Relaxed point defects in YNbO4 (C2/c)

Each is one defect in a periodic cell, named by the atoms that it adds and removes. Nearby atoms may have rearranged, and its site needn't be the most stable one. Unless it was free, the lattice is the bulk crystal's, which may come from another functional.

Mo in place of one Nb atom (MoNb23O96Y24, atomic moments summing to 0.9 μB), relaxed in r2SCAN:
144
Lattice="0.4703 -5.4922 11.3873 -7.0843 10.9844 0.0196 -7.0843 -10.9844 0.0196" pbc="T T T"
O -6.516 -3.212 0.603
O -10.022 2.33 0.647
O -2.939 2.331 0.629
O -6.477 7.825 0.64
O -6.034 -5.842 0.805
O -9.562 -0.35 0.809
O -2.485 -0.346 0.789
O -6.02 5.146 0.801
Y -7.931 -9.57 0.97
Mo -7.931 -4.354 0.97
Y -11.452 -4.082 0.979
Y -4.409 -4.082 0.962
Nb -11.472 1.189 0.981
Nb -4.39 1.189 0.96
Y -7.931 1.413 0.971
Nb -7.931 6.689 0.971
O -9.827 -5.84 1.136
O -6.299 -0.35 1.133
O -9.841 5.146 1.142
O -13.377 -0.346 1.153
O -5.839 -8.653 1.292
O -9.345 -3.211 1.337
O -2.301 -3.159 1.283
O -5.84 2.33 1.294
O -8.169 -7.811 2.539
O -11.706 -2.332 2.547
O -4.643 -2.333 2.523
O -8.174 3.164 2.541
O -7.734 -5.108 2.681
O -11.256 0.345 2.711
O -4.177 0.346 2.693
O -7.719 5.841 2.702
Y -6.08 -6.904 2.862
Nb -9.628 -6.681 2.87
Y -9.61 -1.419 2.865
Y -2.542 -1.411 2.852
Nb -13.159 -1.193 2.882
Nb -6.08 -1.177 2.873
Y -6.083 4.084 2.863
Nb -9.624 4.305 2.872
O -7.99 -10.635 3.032
O -11.524 -5.148 3.043
O -4.45 -5.146 3.025
O -7.985 0.355 3.036
O -3.991 -7.822 3.184
O -7.524 -2.311 3.224
O -0.447 -2.329 3.174
O -3.991 3.161 3.183
O -6.323 -8.653 4.429
O -9.865 -3.156 4.448
O -2.784 -3.158 4.422
O -6.324 2.338 4.436
O -5.868 -11.331 4.594
O -9.4 -5.832 4.596
O -2.328 -5.835 4.585
O -5.862 -0.334 4.606
Nb -7.774 -9.793 4.764
Nb -11.316 -4.298 4.772
Nb -4.233 -4.3 4.756
Y -7.772 -4.066 4.768
Nb -7.773 1.196 4.77
Y -11.315 1.412 4.774
Y -4.23 1.415 4.758
Y -7.775 6.906 4.766
O -6.146 -5.833 4.921
O -9.677 -0.344 4.937
O -2.595 -0.344 4.92
O -6.139 5.151 4.926
O -9.223 -8.648 5.092
O -12.766 -3.156 5.106
O -5.678 -3.155 5.095
O -9.225 2.336 5.1
O -4.477 -7.819 6.324
O -8.014 -2.327 6.341
O -0.933 -2.329 6.318
O -4.474 3.165 6.326
O -7.56 -10.634 6.497
O -11.102 -5.142 6.503
O -4.022 -5.144 6.488
O -7.561 0.35 6.501
Y -5.926 -12.392 6.661
Y -9.466 -6.897 6.663
Y -2.384 -6.901 6.65
Nb -5.926 -6.677 6.656
Y -5.922 -1.405 6.665
Nb -9.467 -1.186 6.669
Nb -2.38 -1.185 6.654
Nb -5.925 4.306 6.658
O -7.83 -5.14 6.828
O -11.375 0.349 6.841
O -4.283 0.35 6.824
O -7.832 5.841 6.831
O -7.376 -7.82 6.985
O -10.918 -2.327 7.002
O -3.829 -2.326 6.987
O -7.375 3.164 6.993
O -9.711 -8.647 8.233
O -6.166 -3.157 8.231
O -9.711 2.335 8.242
O -13.253 -3.157 8.251
O -5.716 -5.838 8.391
O -9.255 -0.342 8.403
O -2.159 -0.341 8.389
O -5.71 5.148 8.391
Nb -0.533 -4.301 8.544
Nb -4.077 -9.792 8.554
Y -7.618 -9.559 8.558
Nb -7.618 -4.295 8.56
Y -11.16 -4.077 8.57
Y -4.077 -4.081 8.555
Nb -4.073 1.194 8.555
Y -7.617 1.415 8.564
O -5.99 -11.326 8.73
O -9.529 -5.827 8.723
O -2.44 -5.838 8.716
O -5.979 -0.341 8.727
O -5.526 -8.649 8.88
O -9.068 -3.155 8.894
O -1.984 -3.16 8.877
O -5.523 2.336 8.887
O -7.868 -7.805 10.105
O -11.401 -2.332 10.145
O -4.315 -2.33 10.127
O -7.861 3.163 10.136
O -3.868 -10.64 10.285
O -7.407 -5.138 10.293
O -0.318 -5.143 10.276
O -3.856 0.346 10.284
Nb -2.232 -6.685 10.447
Y -2.227 -1.411 10.447
Nb -5.764 -12.173 10.457
Y -5.782 -6.913 10.464
Nb -9.311 -6.67 10.456
Y -9.309 -1.408 10.466
Nb -5.767 -1.188 10.458
Y -5.765 4.081 10.458
O -7.656 -10.602 10.646
O -11.214 -5.147 10.635
O -4.136 -5.147 10.618
O -7.673 0.348 10.628
O -7.222 -13.305 10.788
O -10.748 -7.825 10.806
O -3.685 -7.824 10.782
O -7.218 -2.328 10.789

Mo in place of one Nb atom (MoNb9O40Y10, charge +1), loosely relaxed in HSE06:
60
Lattice="7.2411 5.4922 3.7761 7.2411 -5.4922 3.7761 3.2286 5.4922 -7.6013" pbc="T T T"
O 4.004 5.123 -6.496
O 5.641 3.156 -5.124
O 6.132 5.817 -4.937
Y 7.742 4.05 -4.774
Nb 4.228 4.322 -4.755
O 2.78 3.203 -4.416
O 7.516 2.31 -3.204
O 10.967 7.74 -3.191
O 11.517 5.148 -3.058
Nb 6.075 1.175 -2.865
Y 9.626 1.421 -2.879
Mo 9.625 6.662 -2.878
O 7.741 5.152 -2.7
O 11.735 2.308 -2.551
O 8.285 7.743 -2.57
O 4.643 2.317 -2.539
O 9.39 3.206 -1.317
O 9.868 5.907 -1.246
O 6.29 0.347 -1.138
Y 11.511 4.05 -0.984
Y 4.39 4.078 -0.966
Nb 7.912 4.285 -0.984
Nb 15.024 4.322 -1.001
Y 7.927 -1.372 -0.933
O 2.491 0.349 -0.795
O 9.56 0.367 -0.791
O 6.042 5.831 -0.804
O 13.122 5.818 -0.818
O 6.479 3.158 -0.642
O 13.611 3.156 -0.633
O 4.137 2.317 0.608
O 11.228 2.322 0.591
O 15.25 5.124 0.739
O 8.19 5.16 0.708
O 4.61 -0.352 0.765
O 11.691 -0.336 0.752
Nb 2.706 1.173 0.934
Nb 9.78 1.202 0.931
Y 6.231 1.437 0.916
Y 13.299 1.389 0.901
Y 9.791 6.931 0.928
O 7.836 -0.33 1.132
O 11.412 5.14 1.079
O 8.334 2.333 1.261
O 9.542 -2.331 2.483
O 6.003 3.202 2.481
O 13.089 3.175 2.459
O 9.985 0.343 2.648
Nb 8.109 -1.205 2.828
Y 8.098 4.12 2.777
Nb 11.632 4.296 2.81
O 6.164 0.408 3.089
O 6.635 -2.288 3.158
O 10.175 3.176 3.161
O 14.93 2.331 4.358
Nb 13.483 1.203 4.689
Y 9.965 1.389 4.72
O 11.574 -0.337 4.869
O 12.036 2.323 5.03
O 13.708 0.367 6.409

Mo in place of one Nb atom (MoNb9O40Y10, atomic moments summing to 0.9 μB), loosely relaxed in HSE06:
60
Lattice="7.2411 5.4922 3.7761 7.2411 -5.4922 3.7761 3.2286 5.4922 -7.6013" pbc="T T T"
O 4.013 5.147 -6.493
O 5.662 3.18 -5.111
O 6.139 5.839 -4.942
Y 7.77 4.079 -4.777
Nb 4.233 4.327 -4.758
O 2.799 3.206 -4.397
O 11.029 7.762 -3.257
O 7.521 2.318 -3.216
O 11.517 5.146 -3.054
Nb 6.08 1.187 -2.872
Y 9.625 1.427 -2.884
Mo 9.624 6.63 -2.883
O 7.733 5.148 -2.712
O 11.728 2.318 -2.551
O 4.642 2.318 -2.529
O 8.22 7.763 -2.509
O 9.38 3.196 -1.322
O 9.825 5.885 -1.179
O 6.295 0.349 -1.149
Y 7.945 -1.42 -0.988
Y 4.39 4.086 -0.97
Y 11.48 4.077 -0.989
Nb 7.929 4.316 -0.98
Nb 15.017 4.323 -1.007
O 2.484 0.352 -0.792
O 9.572 0.364 -0.811
O 6.038 5.839 -0.802
O 13.108 5.839 -0.822
O 13.587 3.179 -0.653
O 6.492 3.178 -0.648
O 4.138 2.32 0.592
O 11.23 2.325 0.58
O 11.695 -0.332 0.747
O 8.16 5.148 0.742
O 15.237 5.146 0.725
O 4.607 -0.342 0.758
Nb 2.699 1.187 0.93
Nb 9.788 1.196 0.916
Y 6.242 1.428 0.92
Y 13.351 1.419 0.904
Y 9.778 6.922 0.916
O 7.865 -0.342 1.09
O 11.411 5.148 1.078
O 8.343 2.324 1.246
O 9.529 -2.311 2.482
O 5.983 3.204 2.455
O 13.076 3.181 2.466
O 9.985 0.35 2.641
Nb 8.091 -1.174 2.814
Y 8.077 4.072 2.824
Nb 11.631 4.309 2.806
O 6.199 0.391 3.014
O 10.186 3.183 3.147
O 6.642 -2.297 3.153
O 14.92 2.324 4.365
Nb 13.473 1.199 4.697
Y 9.911 1.42 4.709
O 11.565 -0.333 4.867
O 12.03 2.326 5.034
O 13.694 0.364 6.42

Mo in place of one Nb atom (MoNb9O40Y10, charge -1, atomic moments summing to 1.9 μB), loosely relaxed in HSE06:
60
Lattice="7.2411 5.4922 3.7761 7.2411 -5.4922 3.7761 3.2286 5.4922 -7.6013" pbc="T T T"
O 4.039 5.165 -6.487
O 5.693 3.194 -5.082
O 6.154 5.856 -4.939
Y 7.802 4.096 -4.772
Nb 4.233 4.31 -4.766
O 2.804 3.179 -4.385
O 7.527 2.323 -3.211
O 11.075 7.836 -3.217
O 11.519 5.158 -3.045
Nb 6.089 1.187 -2.869
Y 9.626 1.418 -2.879
Mo 9.626 6.6 -2.879
O 7.734 5.158 -2.713
O 4.641 2.31 -2.516
O 11.724 2.324 -2.546
O 8.177 7.837 -2.542
O 9.366 3.165 -1.313
O 6.294 0.35 -1.145
O 9.784 5.8 -1.098
Y 7.951 -1.457 -1.018
Y 4.391 4.082 -0.966
Y 11.45 4.095 -0.986
Nb 7.956 4.347 -0.971
Nb 15.021 4.31 -0.992
O 9.593 0.34 -0.832
O 2.489 0.35 -0.786
O 6.03 5.846 -0.804
O 13.099 5.856 -0.818
O 13.56 3.194 -0.677
O 6.509 3.197 -0.641
O 4.141 2.31 0.585
O 11.229 2.312 0.576
O 11.69 -0.353 0.738
O 15.213 5.165 0.729
O 4.606 -0.347 0.76
O 8.109 5.133 0.788
Nb 2.693 1.187 0.937
Nb 9.798 1.163 0.906
Y 6.26 1.406 0.927
Y 13.383 1.439 0.905
Y 9.764 6.897 0.918
O 7.914 -0.358 1.055
O 11.417 5.144 1.084
O 8.361 2.301 1.251
O 9.515 -2.294 2.483
O 5.979 3.179 2.451
O 13.069 3.182 2.469
O 9.995 0.355 2.648
Nb 8.068 -1.144 2.815
Nb 11.634 4.318 2.81
O 6.241 0.308 2.942
Y 8.073 4.036 2.862
O 6.658 -2.326 3.156
O 10.197 3.184 3.151
O 14.904 2.3 4.37
Nb 13.467 1.163 4.714
Y 9.882 1.439 4.715
O 11.576 -0.353 4.882
O 12.036 2.313 5.045
O 13.674 0.341 6.452

W in place of one Nb atom (Nb9O40WY10, charge -1, atomic moments summing to 1.9 μB), loosely relaxed in r2SCAN:
60
Lattice="7.2411 5.4922 3.7761 7.2411 -5.4922 3.7761 3.2286 5.4922 -7.6013" pbc="T T T"
O 4.039 5.17 -6.495
O 5.699 3.179 -5.087
O 6.15 5.849 -4.934
Y 7.803 4.094 -4.778
Nb 4.241 4.314 -4.764
O 2.806 3.175 -4.383
O 11.07 7.824 -3.257
O 7.532 2.341 -3.205
O 11.501 5.162 -3.039
Nb 6.088 1.192 -2.866
Y 9.625 1.423 -2.879
W 9.623 6.575 -2.876
O 7.754 5.165 -2.719
O 11.718 2.34 -2.55
O 4.634 2.325 -2.521
O 8.179 7.825 -2.503
O 9.374 3.154 -1.305
O 6.294 0.341 -1.139
O 9.788 5.801 -1.071
Y 7.956 -1.454 -1.014
Y 4.391 4.086 -0.967
Y 11.451 4.094 -0.981
Nb 7.948 4.34 -0.964
Nb 15.013 4.315 -0.995
O 2.489 0.341 -0.793
O 9.599 0.343 -0.836
O 6.044 5.837 -0.81
O 13.104 5.849 -0.824
O 13.556 3.178 -0.673
O 6.497 3.176 -0.649
O 4.148 2.325 0.589
O 11.243 2.334 0.59
O 15.212 5.17 0.738
O 4.597 -0.342 0.762
O 11.699 -0.34 0.752
O 8.099 5.138 0.8
Nb 2.694 1.192 0.933
Nb 9.799 1.177 0.906
Y 6.26 1.404 0.923
Y 13.386 1.439 0.905
Y 9.764 6.897 0.922
O 7.922 -0.357 1.042
O 11.427 5.149 1.083
O 8.351 2.321 1.238
O 5.977 3.177 2.447
O 9.53 -2.316 2.492
O 13.081 3.163 2.48
O 9.98 0.345 2.653
Nb 8.076 -1.152 2.807
Nb 11.633 4.303 2.81
O 6.246 0.313 2.918
Y 8.068 4.037 2.858
O 6.651 -2.338 3.147
O 10.185 3.164 3.14
O 14.913 2.321 4.383
Nb 13.465 1.177 4.713
Y 9.876 1.439 4.716
O 11.566 -0.34 4.865
O 12.021 2.333 5.031
O 13.664 0.343 6.456

W in place of one Nb atom (Nb23O96WY24, charge +1), relaxed in r2SCAN:
144
Lattice="0.4703 -5.4922 11.3873 -7.0843 10.9844 0.0196 -7.0843 -10.9844 0.0196" pbc="T T T"
O -10.02 2.321 0.649
O -2.944 2.342 0.645
O -6.472 7.818 0.64
O -6.582 -3.221 0.664
O -6.106 -5.814 0.793
O -9.558 -0.371 0.817
O -2.49 -0.345 0.787
O -6.012 5.148 0.803
Y -7.931 -9.572 0.968
W -7.932 -4.36 0.97
Y -11.485 -4.095 0.973
Y -4.378 -4.095 0.97
Nb -11.469 1.182 0.981
Nb -4.393 1.184 0.962
Y -7.931 1.404 0.974
Nb -7.931 6.684 0.972
O -9.752 -5.81 1.147
O -6.304 -0.369 1.128
O -9.849 5.147 1.143
O -13.371 -0.346 1.153
O -5.834 -8.645 1.276
O -9.281 -3.219 1.276
O -2.305 -3.166 1.283
O -5.843 2.322 1.296
O -8.162 -7.8 2.54
O -11.686 -2.337 2.53
O -4.657 -2.343 2.512
O -8.177 3.159 2.543
O -7.689 -5.086 2.652
O -11.254 0.345 2.716
O -4.186 0.339 2.695
O -7.722 5.834 2.699
Y -6.062 -6.923 2.865
Nb -9.642 -6.707 2.88
Y -9.616 -1.386 2.901
Y -2.545 -1.412 2.852
Nb -13.152 -1.201 2.878
Nb -6.083 -1.176 2.879
Y -6.093 4.076 2.866
Nb -9.625 4.3 2.876
O -7.989 -10.638 3.027
O -11.511 -5.162 3.026
O -4.457 -5.154 3.017
O -7.984 0.355 3.047
O -3.991 -7.83 3.187
O -7.535 -2.311 3.212
O -0.442 -2.333 3.166
O -4.001 3.145 3.18
O -6.324 -8.652 4.428
O -9.861 -3.162 4.43
O -2.787 -3.161 4.415
O -6.323 2.339 4.443
O -5.867 -11.337 4.59
O -9.375 -5.836 4.574
O -2.331 -5.836 4.584
O -5.865 -0.336 4.611
Nb -4.237 -4.3 4.75
Nb -7.776 -9.796 4.758
Nb -11.317 -4.301 4.76
Y -7.769 -4.053 4.787
Nb -7.774 1.201 4.781
Y -11.32 1.411 4.786
Y -4.232 1.406 4.766
Y -7.776 6.905 4.765
O -6.154 -5.832 4.912
O -9.685 -0.341 4.948
O -2.592 -0.346 4.921
O -6.134 5.153 4.921
O -9.223 -8.646 5.082
O -12.761 -3.157 5.095
O -5.681 -3.152 5.09
O -9.229 2.338 5.105
O -4.482 -7.82 6.33
O -8.017 -2.327 6.343
O -0.931 -2.332 6.316
O -4.471 3.164 6.325
O -7.558 -10.633 6.495
O -11.091 -5.144 6.486
O -4.027 -5.144 6.481
O -7.564 0.349 6.51
Nb -5.928 -6.673 6.647
Y -5.929 -12.397 6.659
Y -9.465 -6.9 6.659
Y -2.385 -6.901 6.654
Y -5.919 -1.403 6.669
Nb -9.469 -1.186 6.683
Nb -2.376 -1.186 6.656
Nb -5.925 4.302 6.654
O -7.831 -5.137 6.824
O -4.279 0.35 6.832
O -7.831 5.838 6.831
O -11.385 0.348 6.86
O -7.375 -7.821 6.984
O -10.919 -2.329 6.999
O -3.826 -2.327 6.985
O -7.375 3.162 6.997
O -9.707 -8.644 8.237
O -6.166 -3.154 8.231
O -13.25 -3.156 8.259
O -9.717 2.335 8.255
O -5.716 -5.835 8.387
O -9.26 -0.34 8.414
O -2.15 -0.341 8.394
O -5.707 5.147 8.385
Y -7.621 -9.549 8.538
Nb -0.531 -4.304 8.544
Y -4.074 -4.081 8.547
Nb -4.078 -9.793 8.569
Nb -7.619 -4.291 8.557
Y -11.157 -4.087 8.56
Nb -4.067 1.192 8.562
Y -7.616 1.416 8.569
O -6.015 -11.331 8.749
O -9.525 -5.83 8.719
O -2.443 -5.843 8.721
O -5.975 -0.341 8.733
O -5.532 -8.654 8.899
O -9.07 -3.152 8.89
O -1.983 -3.162 8.878
O -5.517 2.332 8.894
O -7.857 -7.805 10.115
O -11.391 -2.347 10.148
O -4.316 -2.337 10.127
O -7.865 3.16 10.145
O -3.881 -10.653 10.303
O -7.41 -5.137 10.29
O -0.317 -5.147 10.276
O -3.848 0.338 10.294
Nb -5.75 -12.198 10.445
Y -5.777 -6.88 10.432
Y -2.243 -1.431 10.44
Nb -9.308 -6.67 10.453
Nb -2.24 -6.693 10.451
Y -9.3 -1.416 10.47
Nb -5.766 -1.192 10.459
Y -5.762 4.081 10.456
O -11.204 -5.154 10.633
O -4.139 -5.147 10.615
O -7.67 0.341 10.633
O -7.696 -10.581 10.674
O -7.229 -13.294 10.785
O -10.735 -7.836 10.818
O -3.706 -7.827 10.802
O -7.215 -2.333 10.792

W in place of one Nb atom (Nb23O96WY24, atomic moments summing to 1 μB), relaxed in r2SCAN:
144
Lattice="0.4703 -5.4922 11.3873 -7.0843 10.9844 0.0196 -7.0843 -10.9844 0.0196" pbc="T T T"
O -6.513 -3.216 0.61
O -10.023 2.331 0.648
O -2.939 2.337 0.632
O -6.475 7.826 0.64
O -6.075 -5.827 0.799
O -9.564 -0.347 0.81
O -2.484 -0.343 0.789
O -6.016 5.145 0.802
Y -7.931 -9.567 0.97
W -7.931 -4.398 0.972
Y -11.448 -4.077 0.979
Y -4.414 -4.077 0.963
Nb -11.473 1.191 0.982
Nb -4.389 1.191 0.96
Y -7.931 1.413 0.972
Nb -7.931 6.692 0.971
O -9.785 -5.827 1.143
O -6.298 -0.346 1.134
O -9.846 5.145 1.141
O -13.377 -0.344 1.153
O -5.839 -8.647 1.29
O -9.348 -3.215 1.333
O -2.302 -3.159 1.282
O -5.839 2.331 1.295
O -8.169 -7.809 2.544
O -11.708 -2.335 2.548
O -4.64 -2.332 2.527
O -8.175 3.164 2.54
O -7.706 -5.098 2.71
O -11.258 0.344 2.709
O -4.176 0.347 2.693
O -7.721 5.84 2.701
Y -6.08 -6.904 2.868
Nb -9.63 -6.686 2.882
Y -9.608 -1.428 2.859
Y -2.542 -1.411 2.852
Nb -13.16 -1.193 2.881
Nb -6.081 -1.179 2.872
Y -6.086 4.083 2.862
Nb -9.626 4.304 2.871
O -7.991 -10.634 3.03
O -11.515 -5.156 3.039
O -4.453 -5.148 3.024
O -7.986 0.354 3.036
O -3.992 -7.824 3.184
O -7.524 -2.307 3.236
O -0.447 -2.329 3.174
O -3.992 3.158 3.181
O -6.323 -8.654 4.428
O -9.865 -3.161 4.45
O -2.784 -3.16 4.422
O -6.324 2.336 4.435
O -5.868 -11.332 4.592
O -9.397 -5.837 4.6
O -2.33 -5.836 4.584
O -5.862 -0.335 4.606
Nb -7.775 -9.792 4.762
Nb -11.316 -4.301 4.771
Nb -4.233 -4.304 4.757
Y -7.769 -4.065 4.779
Nb -7.773 1.193 4.769
Y -11.314 1.409 4.773
Y -4.232 1.412 4.759
Y -7.776 6.905 4.765
O -6.14 -5.834 4.928
O -9.677 -0.347 4.937
O -2.596 -0.345 4.918
O -6.139 5.15 4.924
O -9.225 -8.648 5.089
O -12.767 -3.159 5.103
O -5.676 -3.156 5.098
O -9.225 2.333 5.1
O -4.475 -7.823 6.326
O -8.014 -2.328 6.347
O -0.932 -2.332 6.317
O -4.474 3.165 6.324
O -7.56 -10.637 6.493
O -11.102 -5.143 6.502
O -4.02 -5.146 6.491
O -7.562 0.348 6.503
Y -2.384 -6.903 6.65
Y -5.926 -12.396 6.656
Y -9.466 -6.899 6.668
Nb -5.924 -6.679 6.661
Y -5.922 -1.406 6.666
Nb -9.467 -1.186 6.671
Nb -2.381 -1.189 6.651
Nb -5.925 4.304 6.657
O -7.829 -5.143 6.833
O -11.375 0.347 6.842
O -4.285 0.348 6.824
O -7.831 5.839 6.83
O -7.376 -7.822 6.982
O -10.918 -2.329 7.002
O -3.83 -2.329 6.987
O -7.374 3.163 6.993
O -9.713 -8.649 8.232
O -6.165 -3.159 8.234
O -9.71 2.333 8.244
O -13.252 -3.157 8.254
O -5.714 -5.841 8.396
O -9.256 -0.342 8.405
O -2.162 -0.343 8.383
O -5.711 5.148 8.389
Y -7.62 -9.559 8.55
Nb -0.533 -4.302 8.543
Nb -4.076 -9.795 8.555
Nb -7.618 -4.297 8.565
Y -11.158 -4.08 8.57
Y -4.077 -4.084 8.557
Nb -4.073 1.19 8.556
Y -7.616 1.414 8.564
O -5.993 -11.331 8.726
O -9.53 -5.828 8.726
O -2.438 -5.839 8.716
O -5.977 -0.342 8.729
O -5.526 -8.654 8.879
O -9.068 -3.156 8.898
O -1.983 -3.161 8.878
O -5.523 2.333 8.887
O -7.867 -7.8 10.095
O -11.4 -2.334 10.148
O -4.314 -2.331 10.127
O -7.86 3.163 10.136
O -3.877 -10.647 10.288
O -7.405 -5.139 10.297
O -0.317 -5.141 10.276
O -3.852 0.344 10.287
Nb -5.761 -12.177 10.447
Nb -2.231 -6.685 10.448
Y -2.226 -1.412 10.442
Y -5.783 -6.921 10.473
Nb -9.31 -6.672 10.46
Y -9.306 -1.408 10.467
Nb -5.765 -1.189 10.461
Y -5.765 4.081 10.457
O -7.681 -10.591 10.62
O -11.215 -5.145 10.636
O -4.134 -5.148 10.62
O -7.672 0.348 10.628
O -7.222 -13.301 10.784
O -10.751 -7.825 10.803
O -3.682 -7.826 10.782
O -7.217 -2.328 10.791

W in place of one Nb atom (Nb9O40WY10, charge +1), loosely relaxed in HSE06:
60
Lattice="7.2411 5.4922 3.7761 7.2411 -5.4922 3.7761 3.2286 5.4922 -7.6013" pbc="T T T"
O 4.006 5.131 -6.489
O 5.644 3.161 -5.122
O 6.138 5.821 -4.933
Y 7.746 4.051 -4.783
Nb 4.228 4.324 -4.749
O 2.784 3.206 -4.404
O 7.517 2.318 -3.204
O 10.971 7.754 -3.194
O 11.452 5.168 -3.057
Nb 6.079 1.178 -2.868
Y 9.626 1.424 -2.879
W 9.625 6.621 -2.879
O 7.805 5.172 -2.7
O 11.735 2.315 -2.551
O 8.281 7.756 -2.566
O 4.645 2.316 -2.535
O 9.39 3.201 -1.309
O 9.875 5.898 -1.198
O 6.295 0.345 -1.144
Y 11.507 4.05 -0.975
Y 4.39 4.079 -0.966
Nb 7.92 4.287 -0.971
Nb 15.023 4.323 -1.006
Y 7.932 -1.383 -0.95
O 2.487 0.347 -0.789
O 9.563 0.368 -0.791
O 6.056 5.825 -0.81
O 13.115 5.822 -0.822
O 6.484 3.162 -0.647
O 13.607 3.161 -0.637
O 4.136 2.316 0.603
O 11.23 2.321 0.596
O 8.186 5.15 0.723
O 15.248 5.132 0.732
O 4.608 -0.353 0.76
O 11.697 -0.334 0.757
Nb 2.703 1.175 0.937
Nb 9.782 1.198 0.931
Y 6.23 1.435 0.906
Y 13.31 1.399 0.901
Y 9.793 6.929 0.939
O 7.841 -0.341 1.117
O 11.415 5.139 1.084
O 8.334 2.326 1.259
O 9.538 -2.327 2.489
O 5.999 3.205 2.469
O 13.091 3.171 2.461
O 9.97 0.337 2.655
Nb 8.101 -1.203 2.814
Y 8.093 4.11 2.792
Nb 11.632 4.292 2.81
O 6.156 0.4 3.041
O 6.635 -2.294 3.15
O 10.174 3.172 3.159
O 14.93 2.325 4.36
Nb 13.481 1.2 4.689
Y 9.955 1.397 4.72
O 11.568 -0.334 4.864
O 12.033 2.322 5.025
O 13.705 0.368 6.409

W in place of one Nb atom (Nb9O40WY10, atomic moments summing to 1 μB), loosely relaxed in HSE06:
60
Lattice="7.2411 5.4922 3.7761 7.2411 -5.4922 3.7761 3.2286 5.4922 -7.6013" pbc="T T T"
O 4.016 5.149 -6.483
O 5.668 3.178 -5.104
O 6.144 5.836 -4.935
Y 7.774 4.076 -4.777
Nb 4.235 4.32 -4.753
O 2.8 3.208 -4.38
O 7.522 2.318 -3.211
O 11.042 7.765 -3.248
O 11.479 5.156 -3.058
Nb 6.082 1.18 -2.869
Y 9.626 1.427 -2.879
W 9.626 6.581 -2.879
O 7.775 5.156 -2.7
O 4.645 2.313 -2.522
O 11.731 2.318 -2.546
O 8.209 7.765 -2.509
O 9.381 3.193 -1.311
O 6.3 0.342 -1.148
O 9.855 5.885 -1.135
Y 7.949 -1.434 -0.997
Y 4.391 4.083 -0.966
Y 11.479 4.076 -0.981
Nb 7.93 4.31 -0.963
Nb 15.018 4.319 -1.005
O 2.482 0.343 -0.784
O 9.573 0.364 -0.806
O 6.05 5.827 -0.8
O 13.11 5.836 -0.822
O 13.585 3.178 -0.654
O 6.492 3.172 -0.649
O 4.137 2.313 0.591
O 11.233 2.323 0.587
O 15.237 5.149 0.725
O 4.603 -0.349 0.755
O 11.7 -0.336 0.753
O 8.16 5.136 0.755
Nb 2.7 1.18 0.937
Nb 9.793 1.192 0.918
Y 6.241 1.423 0.914
Y 13.359 1.42 0.906
Y 9.782 6.915 0.93
O 7.864 -0.355 1.087
O 11.42 5.143 1.088
O 8.344 2.317 1.246
O 5.984 3.207 2.446
O 9.532 -2.319 2.491
O 13.078 3.172 2.472
O 9.975 0.337 2.645
Nb 8.093 -1.181 2.806
Y 8.075 4.058 2.841
Nb 11.633 4.301 2.81
O 6.172 0.392 2.978
O 10.187 3.173 3.147
O 6.643 -2.299 3.154
O 14.92 2.315 4.374
Nb 13.472 1.192 4.702
Y 9.905 1.421 4.714
O 11.565 -0.335 4.867
O 12.031 2.324 5.034
O 13.694 0.363 6.425

W in place of one Nb atom (Nb9O40WY10, charge -1, atomic moments summing to 1.9 μB), loosely relaxed in HSE06:
60
Lattice="7.2411 5.4922 3.7761 7.2411 -5.4922 3.7761 3.2286 5.4922 -7.6013" pbc="T T T"
O 4.039 5.167 -6.488
O 5.69 3.196 -5.09
O 6.151 5.853 -4.935
Y 7.804 4.09 -4.776
Nb 4.238 4.319 -4.761
O 2.814 3.187 -4.382
O 11.069 7.822 -3.253
O 7.525 2.324 -3.213
O 11.497 5.164 -3.043
Nb 6.088 1.185 -2.867
Y 9.626 1.428 -2.878
W 9.625 6.564 -2.878
O 7.757 5.165 -2.714
O 4.643 2.309 -2.516
O 11.727 2.323 -2.544
O 8.183 7.822 -2.506
O 9.365 3.168 -1.31
O 6.296 0.347 -1.143
O 9.785 5.798 -1.07
Y 7.956 -1.46 -1.018
Y 4.391 4.079 -0.966
Y 11.448 4.09 -0.982
Nb 7.953 4.346 -0.964
Nb 15.015 4.319 -0.998
O 2.487 0.347 -0.788
O 9.601 0.346 -0.832
O 6.043 5.84 -0.806
O 13.103 5.853 -0.822
O 13.563 3.197 -0.669
O 6.508 3.195 -0.645
O 4.139 2.309 0.584
O 11.232 2.315 0.583
O 11.695 -0.344 0.747
O 15.212 5.167 0.731
O 4.598 -0.348 0.759
O 8.099 5.133 0.797
Nb 2.695 1.186 0.936
Nb 9.797 1.169 0.907
Y 6.256 1.409 0.922
Y 13.39 1.446 0.906
Y 9.767 6.901 0.924
O 7.922 -0.36 1.046
O 11.426 5.144 1.085
O 8.358 2.302 1.243
O 5.969 3.188 2.447
O 9.516 -2.296 2.487
O 13.071 3.18 2.475
O 9.981 0.348 2.648
Nb 8.07 -1.144 2.808
Nb 11.633 4.314 2.81
O 6.245 0.307 2.915
Y 8.068 4.03 2.862
O 10.195 3.181 3.146
O 6.659 -2.323 3.152
O 14.907 2.302 4.377
Nb 13.468 1.169 4.712
Y 9.874 1.445 4.713
O 11.57 -0.344 4.871
O 12.033 2.315 5.038
O 13.663 0.347 6.452
